Relaxed structures: P4/mmm Sr2Nb5O9(001) on P21/m MoTe2(001)

9 cells of Sr2Nb5O9(001) on 7 of MoTe2(001), with [100] along [130]; the film is strained by +2.9% and −2.4% in the plane and +0.0% along its normal. The learned potential PET-MAD placed the film on the substrate, for up to three pairs of terminations. DFT then relaxed up to 6 Å on each side of the interface, with the rest of the substrate held and the rest of the film rigid, and the same atoms of each slab alone.

The interface (28 Mo, 45 Nb, 81 O, 18 Sr and 56 Te atoms), relaxed in r2SCAN+rVV10:
228
Lattice="-10.4918 6.3308 0 -3.4973 -12.6615 0 0 0 38.4" pbc="T T F"
Te -9.613 -7.62 7.268
Te -6.115 -7.62 7.268
Te -2.618 -7.62 7.268
Te -9.613 -1.29 7.268
Te -6.115 -1.289 7.268
Te -2.618 -1.289 7.268
Te -9.613 5.041 7.268
Te -4.369 -10.764 7.838
Te -11.364 -4.433 7.838
Te -7.867 -4.433 7.838
Te -4.369 -4.433 7.838
Te -11.364 1.897 7.838
Te -7.867 1.897 7.838
Te -4.369 1.897 7.838
Mo -7.865 -8.285 9.219
Mo -4.368 -8.285 9.219
Mo -11.363 -1.955 9.219
Mo -7.865 -1.955 9.219
Mo -4.368 -1.955 9.219
Mo -0.871 -1.955 9.219
Mo -7.865 4.376 9.219
Mo -13.115 -5.998 9.419
Mo -9.618 -5.998 9.419
Mo -6.121 -5.998 9.419
Mo -2.623 -5.998 9.419
Mo -9.618 0.332 9.419
Mo -6.121 0.332 9.419
Mo -2.623 0.332 9.419
Te -6.119 -9.858 10.768
Te -13.114 -3.527 10.768
Te -9.616 -3.527 10.768
Te -6.119 -3.527 10.768
Te -2.622 -3.527 10.768
Te -9.616 2.803 10.768
Te -6.119 2.803 10.768
Te -11.366 -6.663 11.368
Te -7.869 -6.663 11.368
Te -4.372 -6.663 11.368
Te -11.366 -0.332 11.368
Te -7.869 -0.332 11.368
Te -4.372 -0.332 11.368
Te -0.874 -0.332 11.368
Te -7.888 -9.332 14.396
Te -11.341 -2.995 14.413
Te -7.907 -2.998 14.365
Te -4.295 -2.972 14.431
Te -0.866 -2.958 14.442
Te -7.88 3.326 14.404
Te -4.331 -9.315 14.46
Te -9.655 -6.187 14.909
Te -2.563 -6.193 14.93
Te -6.143 0.129 14.896
Te -13.055 -6.195 14.965
Te -6.095 -6.099 15.041
Te -9.614 0.179 14.994
Te -2.586 0.24 15.084
Mo -9.652 -8.66 16.346
Mo -6.164 -8.656 16.345
Mo -6.151 -2.368 16.291
Mo -2.525 -8.657 16.393
Mo -9.617 -2.297 16.363
Mo -2.554 -2.288 16.427
Mo -9.599 3.988 16.385
Mo -8.071 -4.643 16.484
Mo -4.123 -4.634 16.524
Mo -7.77 1.702 16.54
Mo -4.583 1.682 16.516
Mo -4.115 -10.972 16.553
Mo -11.333 -4.632 16.576
Mo -11.403 1.714 16.566
Te -7.904 -7.089 17.878
Te -4.32 -7.111 17.879
Te -7.84 -0.768 17.891
Te -4.428 -0.779 17.86
Te -11.327 -7.087 17.951
Te -0.763 -0.76 17.996
Te -11.33 -0.747 17.952
Te -6.123 -10.415 18.315
Te -6.11 -4.083 18.292
Te -9.595 -3.902 18.523
Te -9.593 2.294 18.46
Te -6.122 2.453 18.543
Te -13.023 -3.921 18.559
Te -2.573 -3.936 18.568
Sr -9.048 -7.627 21.06
Sr -3.621 -6.266 21.135
Sr -0.92 -2.7 21.227
Sr -4.643 -0.93 21.202
O -6.42 -7.27 21.349
Sr -12.657 -5.889 21.28
Sr -10.803 -2.045 21.255
Sr -7.948 1.165 21.301
O -3.245 -8.769 21.419
O -10.221 -5.527 21.357
O -4.469 -3.65 21.449
O -7.225 -1.508 21.401
O -2.1 -0.51 21.407
O -11.613 0.278 21.386
O -9.017 4.316 21.352
Sr -5.685 -9.706 21.462
Sr -6.935 -4.118 21.474
O -5.491 1.396 21.458
O -8.925 -3.275 22.944
O -4.085 -11.098 22.972
O -7.805 -8.891 23.036
O -11.737 -3.911 22.998
O -9.407 -0.446 22.985
O -9.982 2.276 23.001
O -8.171 -5.955 23.14
Nb -9.959 -4.969 23.144
O -7.088 3.022 23.099
Nb -2.944 -9.186 23.235
Nb -6.431 -7.073 23.24
Nb -7.648 -1.465 23.241
Nb -1.779 -0.036 23.189
Nb -11.14 0.659 23.165
Nb -5.261 2.047 23.198
Nb -8.742 4.111 23.207
O -5.264 -5.508 23.3
O -2.365 -4.521 23.272
Nb -4.114 -3.545 23.304
O -3.44 1.149 23.285
O -10.648 5.109 23.319
O -3.225 -1.825 23.446
O -4.852 -8.292 23.512
O -11.254 -6.861 23.467
O -6.013 -2.681 23.526
O -12.357 -1.21 23.528
O -6.597 0.164 23.575
O -10.035 -4.987 25.101
O -11.1 0.607 25.13
O -5.357 2.033 25.148
O -8.977 3.879 25.148
O -3.062 -9.505 25.162
O -6.768 -7.229 25.163
O -4.249 -3.836 25.212
O -7.978 -1.682 25.17
O -1.853 -0.079 25.158
Sr -9.383 -7.838 25.309
Sr -3.574 -6.425 25.306
Sr -12.955 -5.781 25.33
Sr -1.208 -2.903 25.297
Sr -4.771 -0.792 25.32
Sr -5.934 -9.972 25.369
Sr -7.087 -4.316 25.361
Sr -10.59 -2.224 25.353
Sr -8.292 1.275 25.354
O -4.233 -11.066 27.097
O -7.73 -8.956 27.097
O -4.817 -8.252 27.095
O -11.227 -6.845 27.097
O -8.314 -6.142 27.095
O -5.399 -5.439 27.097
O -2.485 -4.735 27.095
O -11.812 -4.032 27.095
O -8.896 -3.328 27.097
O -5.983 -2.625 27.095
O -3.067 -1.921 27.097
O -12.393 -1.218 27.097
O -9.48 -0.515 27.095
O -6.564 0.189 27.097
O -3.651 0.892 27.095
O -10.062 2.299 27.097
O -7.148 3.002 27.095
O -10.646 5.113 27.095
Nb -3.066 -9.306 27.244
Nb -6.563 -7.196 27.244
Nb -10.061 -5.085 27.244
Nb -4.232 -3.679 27.244
Nb -7.729 -1.568 27.244
Nb -1.9 -0.161 27.244
Nb -11.226 0.542 27.244
Nb -5.398 1.949 27.244
Nb -8.895 4.059 27.244
O -5.982 -10.01 29.163
O -9.48 -7.9 29.163
O -3.651 -6.493 29.163
O -12.977 -5.79 29.163
O -7.148 -4.383 29.163
O -1.319 -2.976 29.163
O -10.645 -2.273 29.163
O -4.817 -0.866 29.163
O -8.314 1.245 29.163
Nb -4.238 -11.07 29.294
Nb -7.735 -8.96 29.294
Nb -4.809 -8.254 29.28
Nb -11.232 -6.85 29.294
Nb -8.307 -6.144 29.28
Nb -5.404 -5.443 29.294
Nb -2.478 -4.737 29.28
Nb -11.804 -4.034 29.28
Nb -8.901 -3.333 29.294
Nb -5.975 -2.627 29.28
Nb -3.072 -1.926 29.294
Nb -12.398 -1.222 29.294
Nb -9.473 -0.517 29.28
Nb -6.569 0.184 29.294
Nb -3.644 0.89 29.28
Nb -10.066 2.295 29.294
Nb -7.141 3 29.28
Nb -10.638 5.111 29.28
Nb -3.063 -9.298 31.228
Nb -6.56 -7.188 31.228
Nb -10.058 -5.078 31.228
Nb -4.229 -3.671 31.228
Nb -7.726 -1.561 31.228
Nb -1.897 -0.154 31.228
Nb -11.223 0.55 31.228
Nb -5.395 1.957 31.228
Nb -8.892 4.067 31.228
O -4.234 -11.065 31.333
O -7.731 -8.954 31.333
O -11.228 -6.844 31.333
O -5.4 -5.437 31.333
O -8.897 -3.327 31.333
O -3.068 -1.92 31.333
O -12.394 -1.217 31.333
O -6.565 0.19 31.333
O -10.063 2.3 31.333
O -4.816 -8.253 31.355
O -8.313 -6.142 31.355
O -2.484 -4.736 31.355
O -11.81 -4.032 31.355
O -5.981 -2.625 31.355
O -9.479 -0.515 31.355
O -3.65 0.892 31.355
O -7.147 3.002 31.355
O -10.645 5.112 31.355

The interface (28 Mo, 45 Nb, 81 O, 18 Sr and 56 Te atoms), relaxed in r2SCAN+rVV10:
228
Lattice="-10.4918 6.3308 0 -3.4973 -12.6615 0 0 0 38.4" pbc="T T F"
Te -7.869 -9.033 7.264
Te -4.371 -9.033 7.264
Te -11.366 -2.703 7.264
Te -7.869 -2.703 7.264
Te -4.371 -2.703 7.264
Te -0.874 -2.703 7.264
Te -7.869 3.628 7.264
Te -13.115 -5.89 7.837
Te -9.618 -5.89 7.837
Te -6.12 -5.89 7.837
Te -2.623 -5.89 7.837
Te -9.618 0.441 7.837
Te -6.12 0.441 7.837
Te -2.623 0.441 7.837
Mo -9.616 -8.364 9.213
Mo -6.119 -8.364 9.213
Mo -2.622 -8.364 9.213
Mo -9.616 -2.034 9.213
Mo -6.119 -2.034 9.213
Mo -2.622 -2.034 9.213
Mo -9.616 4.297 9.213
Mo -4.374 -10.652 9.416
Mo -11.368 -4.321 9.416
Mo -7.871 -4.321 9.416
Mo -4.374 -4.321 9.416
Mo -11.368 2.01 9.416
Mo -7.871 2.01 9.416
Mo -4.374 2.01 9.416
Te -11.373 -6.798 10.763
Te -7.876 -6.798 10.763
Te -4.378 -6.798 10.763
Te -11.373 -0.468 10.763
Te -7.876 -0.468 10.763
Te -4.378 -0.468 10.763
Te -0.881 -0.468 10.763
Te -6.12 -9.989 11.366
Te -13.115 -3.659 11.366
Te -9.617 -3.659 11.366
Te -6.12 -3.659 11.366
Te -2.623 -3.659 11.366
Te -9.617 2.672 11.366
Te -6.12 2.672 11.366
Te -13.076 -6.288 14.383
Te -9.605 -6.268 14.379
Te -6.122 -6.309 14.381
Te -2.665 -6.313 14.442
Te -6.132 0.038 14.382
Te -2.663 0.022 14.398
Te -9.551 0.085 14.35
Te -7.91 -9.394 14.898
Te -4.427 -3.067 14.905
Te -11.309 -3.04 14.883
Te -7.818 3.272 14.9
Te -4.389 -9.487 15.031
Te -0.894 -3.171 15.021
Te -7.877 -3.074 14.951
Mo -11.304 -6.928 16.346
Mo -7.867 -6.926 16.329
Mo -11.257 -0.57 16.298
Mo -7.851 -0.62 16.346
Mo -0.86 -0.606 16.306
Mo -4.478 -6.959 16.39
Mo -4.452 -0.61 16.364
Mo -12.891 -4.599 16.47
Mo -9.656 -4.627 16.521
Mo -6.145 -4.635 16.516
Mo -2.872 -4.628 16.503
Mo -9.409 1.724 16.481
Mo -6.1 1.699 16.526
Mo -2.85 1.711 16.48
Te -2.573 -8.46 17.814
Te -9.613 -8.522 17.899
Te -6.215 -8.505 17.942
Te -6.138 -2.192 17.926
Te -9.6 -2.143 17.906
Te -2.671 -2.146 17.866
Te -9.582 4.178 17.858
Te -4.368 -11.505 18.262
Te -11.381 1.136 18.283
Te -7.893 -5.304 18.443
Te -11.359 -5.318 18.508
Te -4.477 -5.29 18.523
Te -7.829 1.013 18.491
Te -4.38 1.011 18.514
Sr -2.86 -8.811 21.143
Sr -3.742 -2.837 21.057
Sr -8.807 4.841 21.115
Sr -6.174 -6.755 21.235
Sr -9.683 -4.299 21.248
Sr -7.378 -1.101 21.15
Sr -5.531 2.734 21.24
O -9.816 -7.595 21.345
O -7.297 -3.543 21.317
O -1.153 -2.53 21.316
O -4.94 -0.747 21.31
O -5.45 -9.403 21.351
O -3.705 -6.487 21.395
O -13.172 -5.236 21.404
O -10.808 -2.075 21.372
Sr -1.65 0.626 21.417
O -8.481 2.323 21.382
Sr -10.929 1.345 21.473
O -3.636 1.488 22.908
O -7.634 -8.35 22.951
O -8.197 -5.619 22.971
O -5.315 -4.859 23.029
O -2.526 -4.138 23.016
O -9.302 -0.012 22.951
O -6.458 0.865 22.95
Nb -9.355 -7.234 23.132
O -2.903 -1.205 23.091
Nb -4.69 -0.203 23.099
Nb -5.874 -9.373 23.192
O -11.073 -6.08 23.226
Nb -3.501 -5.861 23.15
Nb -6.969 -3.773 23.159
Nb -1.155 -2.317 23.205
Nb -10.495 -1.612 23.16
O -12.169 -0.431 23.242
Nb -8.164 1.909 23.194
Nb -12.835 -5.111 23.263
O -8.894 -2.806 23.322
O -10.486 5.586 23.258
O -11.936 -3.394 23.4
O -5.984 -2.085 23.411
O -4.228 -10.576 23.473
O -4.819 -7.725 23.512
O -10.071 2.8 23.488
O -7.088 3.564 23.472
O -6.185 -9.568 25.128
O -9.327 -7.293 25.093
O -3.598 -5.866 25.105
O -7.177 -4.007 25.104
O -1.497 -2.457 25.125
O -10.591 -1.64 25.125
O -4.763 -0.221 25.059
O -8.265 1.6 25.122
O -12.962 -5.403 25.17
Sr -3.002 -8.687 25.27
Sr -6.512 -6.625 25.308
Sr -9.934 -4.471 25.266
Sr -4.119 -3.079 25.268
Sr -7.685 -1.017 25.281
Sr -1.817 0.445 25.316
Sr -11.17 1.117 25.333
Sr -5.323 2.537 25.316
Sr -8.799 4.662 25.267
O -4.209 -10.521 27.053
O -7.706 -8.411 27.053
O -4.79 -7.707 27.055
O -11.203 -6.301 27.053
O -8.287 -5.597 27.055
O -5.374 -4.894 27.053
O -2.459 -4.19 27.055
O -11.785 -3.487 27.055
O -8.872 -2.784 27.053
O -5.956 -2.08 27.055
O -3.043 -1.377 27.053
O -12.369 -0.673 27.053
O -9.453 0.03 27.055
O -6.54 0.733 27.053
O -3.624 1.437 27.055
O -10.037 2.844 27.053
O -7.122 3.547 27.055
O -10.619 5.657 27.055
Nb -5.955 -9.465 27.202
Nb -9.452 -7.354 27.202
Nb -3.623 -5.947 27.202
Nb -12.95 -5.244 27.202
Nb -7.121 -3.837 27.202
Nb -1.292 -2.43 27.202
Nb -10.618 -1.727 27.202
Nb -4.789 -0.32 27.202
Nb -8.287 1.79 27.202
O -3.042 -8.762 29.121
O -6.54 -6.652 29.121
O -10.037 -4.541 29.121
O -4.208 -3.135 29.121
O -7.705 -1.024 29.121
O -1.877 0.383 29.121
O -11.203 1.086 29.121
O -5.374 2.493 29.121
O -8.871 4.603 29.121
Nb -4.201 -10.523 29.238
Nb -7.698 -8.413 29.238
Nb -11.196 -6.303 29.238
Nb -5.367 -4.896 29.238
Nb -8.864 -2.786 29.238
Nb -3.035 -1.379 29.238
Nb -12.361 -0.675 29.238
Nb -6.533 0.732 29.238
Nb -10.03 2.842 29.238
Nb -4.795 -7.712 29.251
Nb -8.292 -5.601 29.251
Nb -2.464 -4.195 29.251
Nb -11.79 -3.491 29.251
Nb -5.961 -2.084 29.251
Nb -9.458 0.026 29.251
Nb -3.629 1.433 29.251
Nb -7.127 3.543 29.251
Nb -10.624 5.653 29.251
Nb -5.952 -9.457 31.186
Nb -9.449 -7.347 31.186
Nb -3.62 -5.94 31.186
Nb -12.946 -5.236 31.186
Nb -7.118 -3.829 31.186
Nb -1.289 -2.423 31.186
Nb -10.615 -1.719 31.186
Nb -4.786 -0.312 31.186
Nb -8.283 1.798 31.186
O -4.207 -10.522 31.312
O -7.705 -8.411 31.312
O -4.791 -7.706 31.291
O -11.202 -6.301 31.312
O -8.289 -5.596 31.291
O -5.373 -4.894 31.312
O -2.46 -4.189 31.291
O -11.786 -3.486 31.291
O -8.87 -2.784 31.312
O -5.957 -2.079 31.291
O -3.042 -1.377 31.312
O -12.368 -0.674 31.312
O -9.454 0.031 31.291
O -6.539 0.733 31.312
O -3.626 1.438 31.291
O -10.036 2.843 31.312
O -7.123 3.548 31.291
O -10.62 5.659 31.291

The strained slab of P4/mmm Sr2Nb5O9(001) alone (45 Nb, 81 O and 18 Sr atoms), relaxed in r2SCAN+rVV10:
144
Lattice="-10.4918 6.3308 0 -3.4973 -12.6615 0 0 0 24" pbc="T T F"
O -3.813 -11.958 6.986
O -7.311 -9.848 6.986
O -4.399 -9.145 7.005
O -10.808 -7.738 6.986
O -7.896 -7.034 7.005
O -4.979 -6.331 6.986
O -2.067 -5.627 7.005
O -11.393 -4.924 7.005
O -8.476 -4.221 6.986
O -5.564 -3.517 7.005
O -2.648 -2.814 6.986
O -11.974 -2.11 6.986
O -9.062 -1.407 7.005
O -6.145 -0.703 6.986
O -3.233 0 7.005
O -9.642 1.407 6.986
O -6.73 2.11 7.005
O -10.227 4.22 7.005
Nb -5.563 -10.905 7.094
Nb -9.06 -8.794 7.094
Nb -3.232 -7.388 7.094
Nb -12.558 -6.684 7.094
Nb -6.729 -5.277 7.094
Nb -10.226 -3.167 7.094
Nb -4.397 -1.76 7.094
Nb -7.895 0.35 7.094
Nb -11.392 2.46 7.094
Nb -3.813 -11.959 9.046
Nb -7.31 -9.848 9.046
Nb -4.395 -9.143 9.042
Nb -10.808 -7.738 9.046
Nb -7.893 -7.033 9.042
Nb -4.979 -6.331 9.046
Nb -2.064 -5.626 9.042
Nb -11.39 -4.923 9.042
Nb -8.476 -4.221 9.046
Nb -5.561 -3.516 9.042
Nb -2.647 -2.814 9.046
Nb -11.973 -2.111 9.046
Nb -9.058 -1.406 9.042
Nb -6.145 -0.704 9.046
Nb -3.23 0.001 9.042
Nb -9.642 1.406 9.046
Nb -6.727 2.111 9.042
Nb -10.224 4.222 9.042
O -6.146 -8.09 9.14
O -9.643 -5.98 9.14
O -3.814 -4.573 9.14
O -13.14 -3.87 9.14
O -7.311 -2.463 9.14
O -1.483 -1.056 9.14
O -10.809 -0.353 9.14
O -4.98 1.054 9.14
O -8.477 3.165 9.14
Nb -5.568 -10.909 11.06
Nb -9.065 -8.799 11.06
Nb -3.236 -7.392 11.06
Nb -12.562 -6.689 11.06
Nb -6.734 -5.282 11.06
Nb -10.231 -3.171 11.06
Nb -4.402 -1.765 11.06
Nb -7.899 0.346 11.06
Nb -11.397 2.456 11.06
O -3.816 -11.958 11.215
O -7.313 -9.848 11.215
O -4.399 -9.15 11.229
O -10.81 -7.738 11.215
O -7.897 -7.04 11.229
O -4.981 -6.331 11.215
O -2.068 -5.633 11.229
O -11.394 -4.93 11.229
O -8.478 -4.221 11.215
O -5.565 -3.523 11.229
O -2.65 -2.814 11.215
O -11.976 -2.11 11.215
O -9.062 -1.413 11.229
O -6.147 -0.704 11.215
O -3.234 -0.006 11.229
O -9.644 1.407 11.215
O -6.731 2.104 11.229
O -10.228 4.215 11.229
Sr -6.111 -8.064 12.933
Sr -9.608 -5.954 12.933
Sr -3.78 -4.547 12.933
Sr -13.106 -3.844 12.933
Sr -7.277 -2.437 12.933
Sr -1.448 -1.03 12.933
Sr -10.774 -0.327 12.933
Sr -4.945 1.08 12.933
Sr -8.443 3.19 12.933
O -5.592 -10.926 13.155
O -9.089 -8.816 13.155
O -3.261 -7.409 13.155
O -12.586 -6.706 13.155
O -6.758 -5.299 13.155
O -10.255 -3.189 13.155
O -4.426 -1.782 13.155
O -7.923 0.328 13.155
O -11.421 2.438 13.155
O -3.756 -11.861 15.108
Nb -5.509 -10.825 15.095
O -7.253 -9.751 15.108
O -4.384 -9.117 15.081
Nb -9.006 -8.715 15.095
O -10.751 -7.641 15.108
Nb -3.178 -7.308 15.095
O -7.881 -7.007 15.081
Nb -12.504 -6.605 15.095
O -4.922 -6.234 15.108
O -2.052 -5.6 15.081
Nb -6.675 -5.198 15.095
O -11.378 -4.897 15.081
O -8.419 -4.124 15.108
O -5.549 -3.49 15.081
Nb -10.172 -3.087 15.095
O -2.591 -2.717 15.108
O -11.916 -2.014 15.108
Nb -4.343 -1.681 15.095
O -9.047 -1.38 15.081
O -6.088 -0.607 15.108
O -3.218 0.027 15.081
Nb -7.841 0.43 15.095
O -9.585 1.503 15.108
O -6.715 2.137 15.081
Nb -11.338 2.54 15.095
O -10.212 4.248 15.081
Sr -5.963 -7.9 16.731
Sr -9.46 -5.79 16.731
Sr -3.632 -4.383 16.731
Sr -12.958 -3.679 16.731
Sr -7.129 -2.273 16.731
Sr -1.3 -0.866 16.731
Sr -10.626 -0.162 16.731
Sr -4.797 1.244 16.731
Sr -8.295 3.355 16.731
O -5.692 -11.059 17.036
O -9.19 -8.948 17.036
O -3.361 -7.542 17.036
O -12.687 -6.838 17.036
O -6.858 -5.431 17.036
O -10.355 -3.321 17.036
O -4.527 -1.914 17.036
O -8.024 0.196 17.036
O -11.521 2.306 17.036
